Relaxed structures from a DFT study of the coincidence interface of tetragonal MoSi2(110) with N-terminated TiN(111)

They can include metastable forms and reference structures, such as a clean host or a free molecule. Learned potentials proposed many of the starting structures, and made any amorphous part.

A slab (Mo15N36Si30Ti27), relaxed in r2SCAN with the first 18 atoms held:
108
Lattice="9.0347 0 0 4.4959 7.8367 0 0 0 28.6481" pbc="T T F"
Ti 1.499 0.879 21.426
Ti 4.51 0.879 21.426
Ti 7.522 0.879 21.426
Ti 2.997 3.491 21.426
Ti 6.009 3.491 21.426
Ti 9.02 3.491 21.426
Ti 4.496 6.104 21.426
Ti 7.507 6.104 21.426
Ti 10.519 6.104 21.426
N 3.007 0.008 22.648
N 6.018 0.008 22.648
N 9.03 0.008 22.648
N 4.505 2.621 22.648
N 7.517 2.621 22.648
N 10.528 2.621 22.648
N 6.004 5.233 22.648
N 9.016 5.233 22.648
N 12.027 5.233 22.648
Si 2.112 2.51 7.032
Si 6.634 2.511 6.953
Si 4.308 3.781 7.027
Si 8.827 3.78 6.954
Si 4.367 6.432 6.973
Si 8.891 6.437 6.983
Si 6.561 7.704 6.978
Si 11.071 7.698 6.994
Mo 4.336 1.194 7.088
Mo 8.873 1.189 7.085
Mo 6.588 5.107 7.075
Mo 11.123 5.099 7.086
Si 7.756 0.549 9.227
Si 5.463 1.831 9.205
Mo 7.726 3.143 9.228
Si 5.485 4.463 9.246
Si 9.997 4.463 9.209
Si 7.713 5.757 9.203
Si 12.228 5.753 9.225
Si 3.242 0.543 9.255
Si 9.974 1.828 9.261
Mo 3.21 3.148 9.329
Mo 5.466 7.07 9.254
Mo 9.982 7.067 9.285
Mo 6.608 5.105 11.436
Mo 8.863 1.178 11.485
Si 2.078 2.509 11.549
Si 6.572 2.497 11.454
Si 8.811 3.813 11.456
Si 8.842 6.407 11.472
Si 4.386 6.455 11.487
Si 6.616 7.673 11.538
Si 11.14 7.661 11.481
Mo 4.366 1.17 11.579
Si 4.34 3.792 11.562
Mo 11.097 5.127 11.564
Si 3.148 0.703 13.636
Si 6.203 0.927 13.609
Mo 7.645 2.998 13.606
Si 9.754 4.517 13.618
Si 12.347 5.814 13.617
Si 9.936 1.904 13.722
Si 5.632 4.501 13.664
Mo 5.543 7.067 13.78
Mo 3.078 3.281 13.899
N 9.102 5.135 15.132
N 6.014 0.088 15.175
N 5.895 5.305 15.242
N 7.473 7.807 15.198
N 3.001 5.202 15.255
N 0.015 0.026 15.412
N 1.527 2.518 15.357
N 4.468 2.635 15.414
N 7.498 2.635 15.504
Ti 9.042 6.937 16.267
Ti 3.014 1.741 16.428
Ti 9.007 1.698 16.439
Ti 5.935 1.8 16.375
Ti 7.525 4.393 16.401
Ti 10.519 4.357 16.407
Ti 12.03 7.04 16.401
Ti 4.486 4.36 16.454
Ti 5.981 6.962 16.491
N 4.515 0.852 17.64
N 7.534 6.112 17.622
N 10.51 6.102 17.597
N 1.503 0.869 17.708
N 7.517 0.865 17.656
N 2.981 3.486 17.661
N 6.003 3.51 17.669
N 9.032 3.513 17.657
N 4.483 6.107 17.676
Ti 9.012 5.247 18.847
Ti 10.51 7.827 18.844
Ti 4.511 2.626 18.891
Ti 7.507 2.623 18.875
Ti 10.523 2.625 18.889
Ti 6.014 5.225 18.881
Ti 12.018 5.246 18.865
Ti 4.496 7.829 18.924
Ti 7.523 7.82 18.872
N 6.011 1.749 20.048
N 3.004 1.751 20.049
N 4.498 4.358 20.047
N 7.513 4.363 20.041
N 10.523 4.362 20.041
N 9.013 6.973 20.042
N 9.021 1.751 20.059
N 6.001 6.974 20.056
N 12.017 6.971 20.053

A slab (Mo16N36Si32Ti27), relaxed in r2SCAN with the first 18 atoms held:
111
Lattice="9.0347 0 0 4.4959 7.8367 0 0 0 28.6481" pbc="T T F"
Ti 1.499 0.879 21.426
Ti 4.51 0.879 21.426
Ti 7.522 0.879 21.426
Ti 2.997 3.491 21.426
Ti 6.009 3.491 21.426
Ti 9.021 3.491 21.426
Ti 4.496 6.103 21.426
Ti 7.508 6.103 21.426
Ti 10.519 6.103 21.426
N 3.007 0.008 22.648
N 6.019 0.008 22.648
N 9.03 0.008 22.648
N 4.506 2.62 22.648
N 7.517 2.62 22.648
N 10.529 2.62 22.648
N 6.004 5.232 22.648
N 9.016 5.232 22.648
N 12.027 5.232 22.648
Mo 0.334 0.204 6.741
Si 2.628 1.533 6.666
Si 7.138 1.533 6.671
Si 4.824 2.805 6.669
Si 9.341 2.802 6.669
Si 4.872 5.445 6.671
Si 9.397 5.453 6.694
Si 7.07 6.723 6.669
Si 11.577 6.716 6.689
Mo 4.86 0.207 6.767
Mo 2.589 4.129 6.767
Mo 7.112 4.13 6.752
Si 1.445 0.847 8.885
Si 5.967 0.846 8.927
Mo 3.727 2.169 8.938
Mo 8.244 2.162 8.932
Si 6.005 3.489 8.905
Si 10.511 3.49 8.918
Si 3.694 4.771 8.927
Si 8.226 4.775 8.91
Mo 5.969 6.091 8.932
Si 8.248 7.396 8.918
Si 12.749 7.395 8.891
Mo 10.488 6.085 8.975
Mo 0.32 0.196 11.143
Si 2.617 1.526 11.092
Si 4.834 2.81 11.145
Mo 7.122 4.136 11.142
Mo 4.863 0.203 11.228
Si 7.117 1.506 11.183
Si 9.35 2.847 11.186
Mo 2.587 4.133 11.228
Si 4.839 5.44 11.183
Si 7.113 6.709 11.186
Si 11.591 6.724 11.247
Si 9.392 5.45 11.306
Si 1.509 0.885 13.131
Si 5.953 3.459 13.219
Mo 8.177 2.205 13.346
Mo 5.972 6.012 13.346
Mo 3.766 2.192 13.376
Si 6.003 0.832 13.566
Si 10.465 3.297 13.62
Si 3.7 4.808 13.566
Si 8.296 4.816 13.616
Si 12.843 7.449 13.56
Si 8.058 7.452 13.62
Mo 10.484 6.083 13.734
N 5.994 0.009 15.217
N 12.016 5.211 15.217
N 9.004 5.226 15.278
N 13.441 7.795 15.266
N 4.481 2.606 15.376
N 7.521 2.613 15.38
N 10.54 2.743 15.351
N 6 5.24 15.38
N 7.615 7.794 15.351
Ti 9.007 1.766 16.331
Ti 6.005 6.949 16.331
Ti 3.03 1.766 16.369
Ti 6.016 1.778 16.435
Ti 4.527 4.35 16.435
Ti 7.492 4.35 16.44
Ti 10.532 4.372 16.428
Ti 9.023 6.976 16.428
Ti 12.028 6.977 16.4
N 1.494 0.876 17.635
N 7.524 0.872 17.649
N 4.491 6.109 17.649
N 4.509 0.873 17.667
N 2.992 3.492 17.667
N 6.007 3.49 17.65
N 9.025 3.489 17.665
N 7.508 6.108 17.665
N 10.525 6.107 17.652
Ti 2.998 0.006 18.875
Ti 6.02 0.007 18.884
Ti 9.029 0.007 18.854
Ti 4.503 2.619 18.887
Ti 7.515 2.612 18.877
Ti 10.523 2.614 18.875
Ti 5.996 5.235 18.877
Ti 9.012 5.23 18.893
Ti 12.027 5.235 18.884
N 2.994 1.745 20.05
N 9.029 1.746 20.045
N 10.522 4.36 20.046
N 5.998 6.979 20.045
N 9.009 6.973 20.046
N 12.024 6.975 20.044
N 6.014 1.747 20.056
N 4.499 4.363 20.056
N 7.514 4.363 20.051

A slab (Mo18N36Si36Ti27), relaxed in r2SCAN with the first 18 atoms held:
117
Lattice="9.0347 0 0 4.4959 7.8367 0 0 0 28.6481" pbc="T T F"
Ti 3.007 1.741 21.426
Ti 6.018 1.741 21.426
Ti 9.03 1.741 21.426
Ti 4.505 4.354 21.426
Ti 7.517 4.354 21.426
Ti 10.529 4.354 21.426
Ti 6.004 6.966 21.426
Ti 9.016 6.966 21.426
Ti 12.027 6.966 21.426
N 0 0 22.648
N 3.012 0 22.648
N 6.023 0 22.648
N 1.499 2.612 22.648
N 4.51 2.612 22.648
N 7.522 2.612 22.648
N 2.997 5.224 22.648
N 6.009 5.224 22.648
N 9.02 5.224 22.648
Si 3.649 1.831 5.078
Si 8.166 1.833 5.083
Si 5.845 3.104 5.082
Si 10.361 3.1 5.089
Si 5.897 5.746 5.081
Si 10.415 5.751 5.087
Si 8.091 7.02 5.084
Si 12.605 7.018 5.095
Mo 1.36 0.504 5.152
Mo 5.879 0.508 5.158
Mo 3.61 4.424 5.158
Mo 8.133 4.427 5.157
Si 2.47 1.146 7.305
Si 6.995 1.151 7.315
Mo 4.746 2.467 7.346
Mo 9.262 2.467 7.349
Si 2.498 3.785 7.319
Si 7.025 3.784 7.314
Si 4.718 5.07 7.314
Si 9.244 5.072 7.322
Mo 6.992 6.381 7.344
Si 4.742 7.698 7.317
Si 9.267 7.698 7.317
Mo 11.51 6.384 7.354
Mo 1.354 0.501 9.572
Mo 5.889 0.487 9.591
Si 3.606 1.814 9.571
Si 8.143 1.812 9.634
Si 5.895 3.131 9.556
Si 10.378 3.117 9.598
Mo 3.598 4.439 9.605
Mo 8.143 4.427 9.605
Si 5.869 5.73 9.598
Si 8.122 7.029 9.59
Si 12.623 7.027 9.626
Si 10.384 5.727 9.669
Mo 4.757 2.464 11.688
Si 2.457 1.145 11.824
Si 2.486 3.7 11.845
Si 7.003 3.764 11.843
Mo 6.974 6.398 11.806
Si 4.749 7.702 11.844
Si 9.206 7.799 11.806
Si 6.973 1.178 11.875
Mo 9.265 2.429 11.865
Si 4.743 5.068 11.862
Mo 11.529 6.403 11.931
Si 9.193 5.047 12.031
Si 3.916 3.094 13.785
Mo 10.653 4.342 14.121
Mo 9.186 6.738 14.068
Si 6.579 6.549 14.153
Si 8.95 1.868 14.293
Si 11.984 6.974 14.285
N 8.85 0.131 15.003
N 7.466 7.715 15.201
N 10.616 7.76 15.24
N 10.364 2.518 15.262
N 4.495 2.631 15.33
N 7.629 2.554 15.316
N 9.003 5.161 15.305
N 6.038 5.357 15.306
N 12.081 5.446 15.281
Ti 4.502 0.81 16.268
Ti 2.937 3.511 16.332
Ti 6.105 3.502 16.255
Ti 1.56 0.87 16.443
Ti 7.455 0.891 16.492
Ti 9.012 3.56 16.455
Ti 4.515 6.048 16.481
Ti 7.601 6.023 16.519
Ti 10.521 6.06 16.501
N 3.005 1.737 17.589
N 5.997 1.758 17.6
N 4.509 4.368 17.603
N 9.029 1.722 17.665
N 7.488 4.317 17.67
N 10.561 4.328 17.686
N 6.003 6.98 17.658
N 9.03 7.002 17.666
N 12.039 6.979 17.7
Ti 4.515 2.618 18.805
Ti 6.011 0.003 18.883
Ti 1.497 2.608 18.881
Ti 7.524 2.626 18.885
Ti 6.03 5.239 18.883
Ti 9.022 5.222 18.894
Ti 12.02 5.238 18.885
Ti 7.505 7.835 18.879
Ti 13.524 7.827 18.904
N 1.511 0.874 20.043
N 4.513 0.886 20.032
N 7.524 0.876 20.046
N 3.005 3.479 20.038
N 6.003 3.478 20.032
N 9.026 3.479 20.062
N 4.505 6.092 20.053
N 7.513 6.098 20.068
N 10.526 6.099 20.066

A slab (Mo19N36Si38Ti27), relaxed in r2SCAN with the first 18 atoms held:
120
Lattice="9.0347 0 0 4.4959 7.8367 0 0 0 28.6481" pbc="T T F"
Ti 1.503 0.871 21.426
Ti 4.515 0.871 21.426
Ti 7.527 0.871 21.426
Ti 3.002 3.483 21.426
Ti 6.014 3.483 21.426
Ti 9.025 3.483 21.426
Ti 4.501 6.095 21.426
Ti 7.512 6.095 21.426
Ti 10.524 6.095 21.426
N 0 0 22.648
N 3.012 0 22.648
N 6.023 0 22.648
N 1.499 2.612 22.648
N 4.51 2.612 22.648
N 7.522 2.612 22.648
N 2.997 5.224 22.648
N 6.009 5.224 22.648
N 9.02 5.224 22.648
Si 3.13 1.17 4.956
Si 7.647 1.172 4.966
Si 5.32 2.441 4.96
Si 9.836 2.437 4.966
Si 5.378 5.087 4.969
Si 9.897 5.091 4.966
Si 7.565 6.357 4.963
Si 12.082 6.355 4.967
Mo 3.092 3.764 5.062
Mo 7.608 3.766 5.059
Mo 5.334 7.679 5.058
Mo 9.857 7.684 5.06
Si 1.952 0.489 7.194
Si 6.469 0.486 7.201
Si 1.977 3.12 7.201
Si 6.501 3.123 7.196
Si 4.198 4.409 7.207
Si 8.72 4.408 7.201
Si 4.225 7.038 7.199
Si 8.744 7.036 7.198
Mo 4.221 1.803 7.251
Mo 8.74 1.806 7.26
Mo 6.475 5.722 7.261
Mo 10.985 5.722 7.26
Si 3.092 1.143 9.473
Si 7.613 1.153 9.484
Si 5.335 2.448 9.45
Si 9.869 2.467 9.487
Mo 3.088 3.769 9.508
Mo 7.612 3.77 9.532
Si 5.351 5.08 9.483
Si 9.879 5.063 9.515
Si 7.604 6.377 9.493
Si 12.106 6.368 9.499
Mo 5.327 7.681 9.5
Mo 9.863 7.674 9.511
Si 6.442 3.062 11.61
Si 6.474 0.404 11.741
Si 1.955 0.514 11.686
Mo 4.165 1.796 11.678
Si 4.181 4.385 11.749
Si 4.25 7.041 11.715
Mo 8.76 1.843 11.757
Si 1.966 3.089 11.806
Si 8.752 4.441 11.806
Mo 10.993 5.719 11.796
Mo 6.543 5.76 11.789
Si 8.747 7.015 11.751
Si 5.931 4.176 13.627
Si 8.327 0.454 13.715
Mo 6.27 1.754 13.792
Mo 4.345 5.923 13.944
Si 3.892 1.083 13.971
Si 9.041 2.848 14.05
Mo 3.168 3.579 13.995
Si 7.509 6.143 14.175
Si 10.508 6.166 14.239
N 8.989 5.453 15.016
N 7.591 7.749 15.022
N 10.406 2.75 15.146
N 6.205 5.241 15.122
N 4.549 2.344 15.175
N 7.688 2.701 15.228
N 10.526 7.718 15.204
N 4.494 7.794 15.24
N 11.8 5.304 15.258
Ti 2.934 1.819 16.401
Ti 4.443 4.335 16.356
Ti 5.951 7.009 16.448
Ti 6.059 1.71 16.485
Ti 9.052 1.706 16.496
Ti 7.559 4.309 16.514
Ti 10.485 4.342 16.489
Ti 9.052 7.008 16.524
Ti 12.029 6.983 16.511
N 1.527 0.854 17.644
N 4.504 0.889 17.643
N 2.994 3.488 17.611
N 6.004 3.488 17.608
N 4.518 6.069 17.614
N 7.502 6.106 17.629
N 7.528 0.861 17.677
N 9.03 3.483 17.678
N 10.507 6.105 17.685
Ti 12.029 5.221 18.847
Ti 0 -0.001 18.868
Ti 3.002 0.006 18.869
Ti 4.516 2.601 18.861
Ti 7.542 2.604 18.872
Ti 10.513 2.606 18.862
Ti 6.014 5.226 18.86
Ti 9.016 5.231 18.9
Ti 10.533 7.827 18.909
N 3.016 1.746 20.042
N 4.508 4.35 20.038
N 6.01 6.958 20.043
N 6.005 1.749 20.051
N 9.035 1.736 20.068
N 7.509 4.357 20.051
N 10.528 4.352 20.054
N 9.011 6.969 20.05
N 12.028 6.963 20.061

A slab (Mo13N36Si26Ti27), relaxed in r2SCAN with the first 18 atoms held:
102
Lattice="9.0347 0 0 4.4959 7.8367 0 0 0 28.6481" pbc="T T F"
Ti 1.495 0.886 21.426
Ti 4.506 0.886 21.426
Ti 7.518 0.886 21.426
Ti 2.993 3.498 21.426
Ti 6.005 3.498 21.426
Ti 9.016 3.498 21.426
Ti 4.492 6.11 21.426
Ti 7.503 6.11 21.426
Ti 10.515 6.11 21.426
N 3.003 0.015 22.648
N 6.014 0.015 22.648
N 9.026 0.015 22.648
N 4.501 2.627 22.648
N 7.513 2.627 22.648
N 10.525 2.627 22.648
N 6 5.24 22.648
N 9.012 5.24 22.648
N 12.023 5.24 22.648
Si 0.696 1.003 7.693
Si 5.214 1.011 7.708
Si 5.266 3.647 7.691
Si 9.778 3.653 7.681
Si 2.95 4.931 7.689
Si 7.469 4.928 7.708
Si 7.503 7.566 7.717
Si 12.027 7.569 7.706
Mo 2.986 2.33 7.754
Mo 7.491 2.321 7.775
Mo 5.24 6.245 7.778
Mo 9.737 6.259 7.766
Si 1.868 1.693 9.914
Si 4.1 2.985 9.928
Si 8.614 2.958 9.927
Mo 10.874 4.293 9.921
Si 4.138 5.61 9.93
Si 10.83 6.887 9.926
Mo 4.1 0.372 9.969
Mo 8.634 0.372 9.954
Si 6.382 1.674 9.966
Mo 6.374 4.284 9.951
Si 8.634 5.614 9.952
Si 6.348 6.892 9.99
Mo 2.982 2.451 12.106
Si 2.97 4.996 12.133
Mo 9.74 6.224 12.136
Si 11.999 7.473 12.105
Si 0.774 1.062 12.186
Si 5.19 1.053 12.24
Mo 7.512 2.219 12.199
Si 5.26 3.615 12.186
Si 9.764 3.629 12.174
Si 7.518 4.805 12.153
Mo 5.25 6.24 12.157
Si 7.495 7.732 12.335
Mo 7.478 6.152 14.304
Si 7.532 0.952 14.465
Si 2.982 3.363 14.491
N 6.174 0.116 15.291
N 8.874 0.112 15.308
N 7.517 2.508 15.336
N 2.986 5.017 15.284
N 6.011 5.275 15.269
N 8.976 5.277 15.253
N 7.495 7.824 15.32
N 1.609 2.671 15.405
N 4.372 2.675 15.402
Ti 12.016 6.794 16.303
Ti 9.108 7.041 16.349
Ti 5.88 1.842 16.387
Ti 9.146 1.839 16.404
Ti 7.504 4.288 16.358
Ti 4.64 4.446 16.372
Ti 10.355 4.453 16.357
Ti 5.885 7.04 16.365
Ti 2.997 1.565 16.453
N 4.469 6.115 17.64
N 10.53 6.114 17.632
N 1.473 0.882 17.676
N 4.527 0.88 17.669
N 7.517 0.895 17.726
N 6.007 3.493 17.658
N 9.009 3.497 17.658
N 7.501 6.115 17.67
N 2.992 3.492 17.782
Ti 6.024 0.018 18.853
Ti 9.013 0.017 18.859
Ti 4.491 2.633 18.899
Ti 7.511 2.632 18.873
Ti 10.535 2.635 18.902
Ti 6.01 5.245 18.871
Ti 9 5.247 18.867
Ti 12.022 5.228 18.873
Ti 7.498 7.821 18.887
N 4.501 4.372 20.048
N 7.507 4.376 20.047
N 10.512 4.373 20.047
N 9.005 6.976 20.049
N 12.016 6.974 20.05
N 2.997 1.75 20.054
N 6.009 1.758 20.054
N 9.019 1.759 20.055
N 5.995 6.975 20.051

A slab (Mo14N36Si28Ti27), relaxed in r2SCAN with the first 18 atoms held:
105
Lattice="9.0347 0 0 4.4959 7.8367 0 0 0 28.6481" pbc="T T F"
Ti 1.495 0.886 21.426
Ti 4.506 0.886 21.426
Ti 7.518 0.886 21.426
Ti 2.993 3.498 21.426
Ti 6.005 3.498 21.426
Ti 9.016 3.498 21.426
Ti 4.492 6.11 21.426
Ti 7.503 6.11 21.426
Ti 10.515 6.11 21.426
N 3.003 0.015 22.648
N 6.014 0.015 22.648
N 9.026 0.015 22.648
N 4.501 2.627 22.648
N 7.513 2.627 22.648
N 10.525 2.627 22.648
N 6 5.24 22.648
N 9.012 5.24 22.648
N 12.023 5.24 22.648
Si 0.782 0.756 7.369
Si 5.303 0.765 7.382
Mo 3.076 2.09 7.448
Si 5.361 3.412 7.408
Si 9.876 3.415 7.392
Si 3.03 4.688 7.39
Si 7.555 4.688 7.426
Si 7.592 7.327 7.388
Si 12.12 7.328 7.381
Mo 7.587 2.098 7.455
Mo 5.321 5.99 7.463
Mo 9.827 6.01 7.472
Mo 4.192 0.133 9.648
Mo 8.727 0.119 9.631
Si 6.492 1.446 9.602
Si 1.949 1.451 9.601
Si 4.194 2.745 9.616
Si 8.706 2.732 9.63
Si 4.211 5.362 9.634
Si 6.434 6.647 9.644
Si 10.934 6.652 9.629
Mo 6.467 4.056 9.69
Mo 10.966 4.054 9.653
Si 8.708 5.362 9.673
Si 5.372 0.807 11.749
Mo 7.588 1.984 11.84
Mo 3.054 2.151 11.832
Si 12.102 7.268 11.844
Si 0.802 0.811 11.854
Si 5.347 3.42 11.906
Si 9.809 3.404 11.889
Si 3.046 4.716 11.885
Mo 5.287 6.047 11.898
Mo 9.848 6.038 11.917
Si 7.516 7.438 11.928
Si 7.558 4.501 12.191
Mo 4.356 0.663 14.022
Si 2.869 2.739 14.147
Mo 7.598 6.158 14.063
Si 7.638 1.047 14.23
Si 10.523 6.076 14.248
Si 4.579 6.179 14.264
N 10.685 7.82 15.001
N 12.055 5.437 15.056
N 13.385 7.813 15.129
N 4.342 2.592 15.203
N 9.182 5.316 15.23
N 2.934 0.025 15.322
N 7.525 2.437 15.325
N 1.607 2.665 15.33
N 5.868 5.37 15.254
Ti 7.497 4.302 16.216
Ti 5.911 1.788 16.366
Ti 9.131 1.802 16.407
Ti 4.504 4.308 16.417
Ti 10.496 4.352 16.452
Ti 6.057 7.04 16.457
Ti 8.966 6.992 16.488
Ti 2.983 1.669 16.559
Ti 12.034 6.999 16.571
N 6.013 3.499 17.575
N 9.008 3.504 17.594
N 4.489 6.119 17.648
N 7.504 6.082 17.621
N 1.466 0.881 17.702
N 4.529 0.877 17.693
N 7.514 0.882 17.657
N 3 3.516 17.663
N 10.519 6.12 17.675
Ti 7.505 2.629 18.825
Ti 5.976 5.225 18.84
Ti 9.023 5.225 18.849
Ti 2.999 0.038 18.909
Ti 5.994 0.009 18.893
Ti 9.038 0.023 18.913
Ti 1.505 2.621 18.885
Ti 4.509 2.622 18.869
Ti 12.016 5.244 18.896
N 6.017 1.765 20.039
N 9.011 1.763 20.043
N 4.506 4.368 20.045
N 7.505 4.364 20.029
N 2.999 1.757 20.077
N 10.51 4.37 20.055
N 5.994 6.97 20.056
N 9.006 6.973 20.058
N 12.021 6.979 20.055

A slab (Mo17N36Si34Ti27), relaxed in r2SCAN with the first 18 atoms held:
114
Lattice="9.0347 0 0 4.4959 7.8367 0 0 0 28.6481" pbc="T T F"
Ti 1.495 0.885 21.426
Ti 4.507 0.885 21.426
Ti 7.518 0.885 21.426
Ti 2.994 3.497 21.426
Ti 6.005 3.497 21.426
Ti 9.017 3.497 21.426
Ti 4.492 6.109 21.426
Ti 7.504 6.109 21.426
Ti 10.516 6.109 21.426
N 3.003 0.014 22.648
N 6.015 0.014 22.648
N 9.027 0.014 22.648
N 4.502 2.626 22.648
N 7.514 2.626 22.648
N 10.525 2.626 22.648
N 6.001 5.239 22.648
N 9.012 5.239 22.648
N 12.024 5.239 22.648
Si 2.983 0.875 5.356
Si 7.501 0.875 5.363
Si 5.173 2.144 5.356
Si 9.695 2.146 5.365
Mo 2.943 3.468 5.437
Mo 7.46 3.468 5.429
Si 5.225 4.789 5.367
Si 9.749 4.792 5.356
Si 7.422 6.062 5.364
Si 11.939 6.06 5.356
Mo 5.191 7.385 5.429
Mo 9.708 7.386 5.423
Si 1.81 0.195 7.594
Si 6.327 0.195 7.577
Mo 4.074 1.514 7.626
Mo 8.596 1.509 7.621
Si 1.83 2.823 7.597
Si 6.347 2.822 7.594
Si 4.054 4.111 7.599
Si 8.575 4.113 7.594
Mo 6.325 5.427 7.622
Mo 10.846 5.421 7.626
Si 4.077 6.742 7.594
Si 8.594 6.741 7.581
Mo 9.706 7.385 9.801
Si 2.959 0.864 9.909
Si 7.463 0.853 9.882
Si 5.194 2.153 9.9
Si 9.719 2.16 9.886
Mo 2.943 3.468 9.897
Mo 7.46 3.471 9.856
Si 5.208 4.779 9.87
Si 9.727 4.778 9.909
Si 7.456 6.081 9.89
Si 11.958 6.074 9.9
Mo 5.194 7.384 9.856
Si 6.277 0.166 12.071
Mo 4.085 1.51 12.072
Mo 8.498 1.452 12.077
Si 6.36 2.87 12.131
Si 4.108 4.142 12.124
Mo 10.848 5.433 12.072
Mo 6.412 5.477 12.11
Si 4.125 6.729 12.131
Si 8.654 6.776 12.065
Si 1.739 0.211 12.157
Si 1.774 2.791 12.212
Si 8.554 4.044 12.157
Mo 2.974 3.486 14.336
Si 7.416 6.058 14.445
Si 7.645 0.958 14.489
N 6.214 0.129 15.283
N 1.517 2.642 15.312
N 4.464 2.627 15.259
N 12.006 5.205 15.259
N 8.836 5.321 15.288
N 7.483 7.657 15.288
N 8.926 0.103 15.405
N 7.541 2.495 15.405
N 6.093 5.292 15.365
Ti 9.157 7.067 16.288
Ti 3.001 1.619 16.354
Ti 5.869 1.842 16.367
Ti 7.499 4.217 16.395
Ti 4.575 4.413 16.378
Ti 10.403 4.438 16.354
Ti 12.024 6.814 16.367
Ti 5.86 7.047 16.395
Ti 9.187 1.851 16.457
N 4.511 0.863 17.632
N 10.499 6.124 17.632
N 1.51 0.869 17.672
N 2.991 3.495 17.675
N 6.006 3.499 17.663
N 9.01 3.518 17.672
N 4.494 6.108 17.663
N 7.499 6.106 17.725
N 7.523 0.888 17.78
Ti 3.007 0.003 18.855
Ti 6.02 0.017 18.869
Ti 9.015 0.018 18.902
Ti 1.518 2.643 18.888
Ti 4.488 2.631 18.87
Ti 7.511 2.614 18.902
Ti 5.996 5.236 18.877
Ti 9.004 5.248 18.855
Ti 12.021 5.224 18.87
N 6.003 1.758 20.046
N 4.489 4.363 20.049
N 12.017 6.973 20.046
N 3.001 1.758 20.05
N 9.026 1.758 20.055
N 7.506 4.368 20.057
N 10.524 4.369 20.05
N 5.994 6.978 20.057
N 9.013 6.984 20.051

A slab (Mo18N36Si36Ti27), relaxed in r2SCAN with the first 18 atoms held:
117
Lattice="9.0347 0 0 4.4959 7.8367 0 0 0 28.6481" pbc="T T F"
Ti 1.503 0.871 21.426
Ti 4.515 0.871 21.426
Ti 7.527 0.871 21.426
Ti 3.002 3.483 21.426
Ti 6.014 3.483 21.426
Ti 9.025 3.483 21.426
Ti 4.501 6.095 21.426
Ti 7.512 6.095 21.426
Ti 10.524 6.095 21.426
N 0 0 22.648
N 3.012 0 22.648
N 6.023 0 22.648
N 1.499 2.612 22.648
N 4.51 2.612 22.648
N 7.522 2.612 22.648
N 2.997 5.224 22.648
N 6.009 5.224 22.648
N 9.02 5.224 22.648
Si 2.225 0.842 5.118
Si 6.742 0.845 5.132
Si 4.42 2.115 5.124
Si 8.933 2.113 5.128
Si 4.472 4.76 5.128
Si 8.987 4.759 5.132
Si 6.664 6.031 5.129
Si 11.18 6.027 5.128
Mo 2.184 3.435 5.199
Mo 6.705 3.44 5.205
Mo 4.433 7.355 5.198
Mo 8.951 7.352 5.198
Si 1.046 0.163 7.349
Si 5.569 0.16 7.357
Mo 3.324 1.479 7.381
Mo 7.835 1.48 7.395
Si 5.596 2.796 7.365
Si 10.106 2.792 7.361
Si 3.298 4.08 7.358
Si 7.816 4.08 7.371
Mo 5.566 5.394 7.397
Mo 10.086 5.392 7.394
Si 7.841 6.707 7.356
Si 12.354 6.709 7.35
Si 2.202 0.824 9.605
Si 4.458 2.135 9.633
Mo 2.184 3.423 9.629
Si 6.69 6.042 9.643
Si 11.2 6.032 9.648
Mo 4.424 7.367 9.623
Mo 8.953 7.351 9.619
Si 6.722 0.832 9.652
Si 8.968 2.137 9.676
Mo 6.717 3.437 9.661
Si 4.436 4.746 9.66
Si 8.948 4.733 9.69
Si 1.116 0.082 11.767
Mo 3.369 1.433 11.834
Mo 5.463 5.418 11.847
Si 5.569 0.164 11.87
Mo 7.871 1.447 11.916
Si 5.597 2.811 11.913
Si 10.172 2.785 11.926
Si 3.317 4.066 11.896
Mo 10.109 5.423 11.884
Si 7.858 6.683 11.886
Si 12.299 6.722 11.863
Si 7.655 4.188 12.151
Mo 1.35 1.142 14.008
Mo 9.006 3.356 14.068
Si 7.521 0.862 14.249
Si 3.903 1.322 14.16
Si 4.593 5.927 14.229
Si 10.523 5.996 14.258
N 10.676 7.712 15.043
N 13.435 7.711 15.021
N 12.069 5.377 15.116
N 3.045 0.144 15.216
N 7.497 2.418 15.223
N 9.194 5.274 15.249
N 4.482 2.478 15.324
N 1.546 2.678 15.331
N 5.845 5.314 15.323
Ti 7.472 4.389 16.229
Ti 6.015 1.769 16.445
Ti 4.493 4.23 16.392
Ti 6.083 7.029 16.372
Ti 8.955 6.987 16.427
Ti 9.064 1.775 16.491
Ti 10.55 4.274 16.455
Ti 2.931 1.803 16.552
Ti 12.032 6.942 16.571
N 6.019 3.485 17.59
N 9 3.498 17.623
N 7.507 6.085 17.58
N 10.534 6.094 17.648
N 1.484 0.855 17.693
N 4.525 0.856 17.663
N 7.532 0.861 17.675
N 3.011 3.511 17.699
N 4.497 6.1 17.656
Ti 7.5 2.609 18.849
Ti 6.015 5.229 18.824
Ti 9.017 5.255 18.837
Ti 6.03 0.003 18.897
Ti 9.037 0.02 18.896
Ti 1.517 2.607 18.912
Ti 4.498 2.602 18.88
Ti 2.998 5.209 18.912
Ti 7.499 7.832 18.871
N 4.515 4.358 20.041
N 7.512 4.357 20.03
N 6.006 6.954 20.04
N 9.009 6.958 20.047
N 3.005 1.741 20.076
N 6.024 1.749 20.055
N 9.023 1.746 20.058
N 10.521 4.359 20.057
N 12.024 6.964 20.055
